Relaxed structures: Y8Si5As

One point defect at a time was put into Y8Si5As: Si vacancy (site 1 of 2); As-on-Si antisite (site 1 of 2); Y vacancy (site 1 of 2). The perfect cell has 28 atoms. Its lattice was held, and the atoms relaxed.

Y8Si5As (I-4), relaxed in r2SCAN+rVV10:
{"group": "I-4", "cell": {"a": 8.749, "c": 8.754}, "sites": [["As", "2d", 0, 0.5, 0.75], ["Si", "2a", 0, 0, 0], ["Si", "8g", 0.1256, 0.7502, 0.376], ["Y", "8g", 0.0668, 0.8175, 0.6916], ["Y", "8g", 0.0673, 0.6843, 0.0607]]}

A neutral Si vacancy (site 1 of 2) in Y8Si5As (I-4), 28-atom cell, relaxed in r2SCAN:
{"group": "P-4", "cell": {"a": 8.776, "c": 8.782}, "sites": [["As", "2g", 0, 0.5, 0.7441], ["Si", "1d", 0.5, 0.5, 0.5], ["Si", "4h", 0.1249, 0.7535, 0.3662], ["Si", "4h", 0.2482, 0.368, 0.1227], ["Y", "4h", 0.0645, 0.6882, 0.0523], ["Y", "4h", 0.0727, 0.8149, 0.6771], ["Y", "4h", 0.1846, 0.4388, 0.4364], ["Y", "4h", 0.3156, 0.4309, 0.8087]]}

A neutral Si vacancy (site 1 of 2) in Y8Si5As (I-4), 28-atom cell, relaxed in PBEsol:
{"group": "P-4", "cell": {"a": 8.661, "c": 8.665}, "sites": [["As", "2g", 0, 0.5, 0.7443], ["Si", "1d", 0.5, 0.5, 0.5], ["Si", "4h", 0.1246, 0.7539, 0.3659], ["Si", "4h", 0.2484, 0.3708, 0.1232], ["Y", "4h", 0.0654, 0.6862, 0.0503], ["Y", "4h", 0.0747, 0.8156, 0.6792], ["Y", "4h", 0.1829, 0.4373, 0.4388], ["Y", "4h", 0.3169, 0.4298, 0.8074]]}

A neutral Si vacancy (site 1 of 2) in Y8Si5As (I-4), 28-atom cell, relaxed in r2SCAN+rVV10:
{"group": "P-4", "cell": {"a": 8.749, "c": 8.754}, "sites": [["As", "2g", 0, 0.5, 0.7443], ["Si", "1d", 0.5, 0.5, 0.5], ["Si", "4h", 0.1249, 0.7535, 0.3663], ["Si", "4h", 0.2482, 0.3685, 0.1229], ["Y", "4h", 0.0646, 0.6884, 0.0517], ["Y", "4h", 0.0731, 0.8152, 0.6777], ["Y", "4h", 0.1842, 0.4383, 0.4371], ["Y", "4h", 0.3159, 0.4305, 0.8084]]}

A neutral As-on-Si antisite (site 1 of 2) in Y8Si5As (I-4), 28-atom cell, relaxed in r2SCAN:
{"group": "P-4", "cell": {"a": 8.776, "c": 8.782}, "sites": [["As", "1a", 0, 0, 0], ["As", "2g", 0, 0.5, 0.7492], ["Si", "1d", 0.5, 0.5, 0.5], ["Si", "4h", 0.1255, 0.751, 0.3745], ["Si", "4h", 0.2492, 0.3736, 0.1234], ["Y", "4h", 0.0671, 0.8162, 0.6887], ["Y", "4h", 0.0678, 0.6839, 0.0609], ["Y", "4h", 0.1845, 0.4335, 0.4387], ["Y", "4h", 0.3174, 0.4334, 0.8086]]}

A neutral As-on-Si antisite (site 1 of 2) in Y8Si5As (I-4), 28-atom cell, relaxed in PBEsol:
{"group": "P-4", "cell": {"a": 8.661, "c": 8.665}, "sites": [["As", "1a", 0, 0, 0], ["As", "2g", 0, 0.5, 0.7496], ["Si", "1d", 0.5, 0.5, 0.5], ["Si", "4h", 0.1252, 0.7508, 0.3747], ["Si", "4h", 0.2494, 0.3743, 0.1238], ["Y", "4h", 0.0682, 0.817, 0.6909], ["Y", "4h", 0.0687, 0.683, 0.0591], ["Y", "4h", 0.1829, 0.4322, 0.4407], ["Y", "4h", 0.3182, 0.4321, 0.8073]]}

A neutral As-on-Si antisite (site 1 of 2) in Y8Si5As (I-4), 28-atom cell, relaxed in r2SCAN+rVV10:
{"group": "P-4", "cell": {"a": 8.749, "c": 8.754}, "sites": [["As", "1a", 0, 0, 0], ["As", "2g", 0, 0.5, 0.7493], ["Si", "1d", 0.5, 0.5, 0.5], ["Si", "4h", 0.1254, 0.7509, 0.3745], ["Si", "4h", 0.2493, 0.3736, 0.1235], ["Y", "4h", 0.0675, 0.8165, 0.6894], ["Y", "4h", 0.0681, 0.6836, 0.0604], ["Y", "4h", 0.184, 0.4331, 0.4393], ["Y", "4h", 0.3177, 0.433, 0.8083]]}

A neutral Y vacancy (site 1 of 2) in Y8Si5As (I-4), 28-atom cell, relaxed in r2SCAN:
27
Lattice="8.7755 0 0 0 8.7755 0 0 0 8.7817" pbc="T T T"
Si 0.023 8.65 0.108
Y 8.206 2.636 0.191
Y 0.559 5.919 0.508
Si 2.17 3.257 1.103
Si 6.555 5.47 1.087
Y 3.793 5.969 1.696
Y 5.001 2.742 1.778
As 4.392 8.736 2.175
Y 1.628 0.579 2.709
Y 7.171 8.191 2.692
Si 7.742 2.197 3.177
Si 1.074 6.582 3.326
Y 7.156 4.97 3.842
Y 1.565 3.746 3.922
Si 4.384 4.366 4.424
Y 3.702 7.185 4.953
Y 5.303 1.632 5.062
Si 6.451 7.565 5.441
Si 2.338 1.172 5.463
Y 0.44 7.508 6.049
As 0.017 4.541 6.553
Y 2.77 3.825 7.116
Y 6.004 4.978 7.097
Si 3.301 6.585 7.725
Si 5.373 2.233 7.818
Y 2.77 0.586 8.238
Y 6.015 8.214 8.218

A neutral Y vacancy (site 1 of 2) in Y8Si5As (I-4), 28-atom cell, relaxed in PBEsol:
27
Lattice="8.6609 0 0 0 8.6609 0 0 0 8.6649" pbc="T T T"
Si 0.024 8.528 0.118
Y 8.094 2.603 0.163
Y 0.558 5.817 0.484
Si 2.146 3.21 1.086
Si 6.468 5.387 1.069
Y 3.731 5.882 1.686
Y 4.949 2.711 1.777
As 4.338 8.622 2.16
Y 1.61 0.584 2.665
Y 7.084 8.068 2.652
Si 7.663 2.166 3.135
Si 1.051 6.5 3.275
Y 7.075 4.914 3.798
Y 1.548 3.707 3.87
Si 4.33 4.316 4.373
Y 3.635 7.107 4.874
Y 5.247 1.604 4.987
Si 2.302 1.175 5.396
Si 6.359 7.461 5.371
Y 0.438 7.424 5.974
As 0.013 4.474 6.441
Y 2.737 3.775 7.008
Y 5.916 4.918 6.991
Si 3.248 6.503 7.622
Si 5.291 2.203 7.72
Y 2.741 0.587 8.15
Y 5.92 8.089 8.13

A neutral Y vacancy (site 1 of 2) in Y8Si5As (I-4), 28-atom cell, relaxed in r2SCAN+rVV10:
27
Lattice="8.7488 0 0 0 8.7488 0 0 0 8.7544" pbc="T T T"
Si 0.022 8.622 0.107
Y 8.18 2.629 0.181
Y 0.559 5.896 0.502
Si 2.164 3.247 1.099
Si 6.535 5.449 1.084
Y 3.778 5.948 1.694
Y 4.988 2.736 1.777
As 4.379 8.71 2.173
Y 1.622 0.581 2.698
Y 7.152 8.161 2.682
Si 7.724 2.188 3.173
Si 1.07 6.562 3.314
Y 7.139 4.957 3.834
Y 1.559 3.736 3.912
Si 4.371 4.354 4.411
Y 3.687 7.167 4.933
Y 5.291 1.624 5.043
Si 2.325 1.175 5.449
Si 6.43 7.543 5.424
Y 0.44 7.491 6.032
As 0.016 4.525 6.527
Y 2.763 3.812 7.09
Y 5.982 4.965 7.072
Si 3.287 6.566 7.701
Si 5.357 2.225 7.793
Y 2.764 0.587 8.218
Y 5.992 8.184 8.198
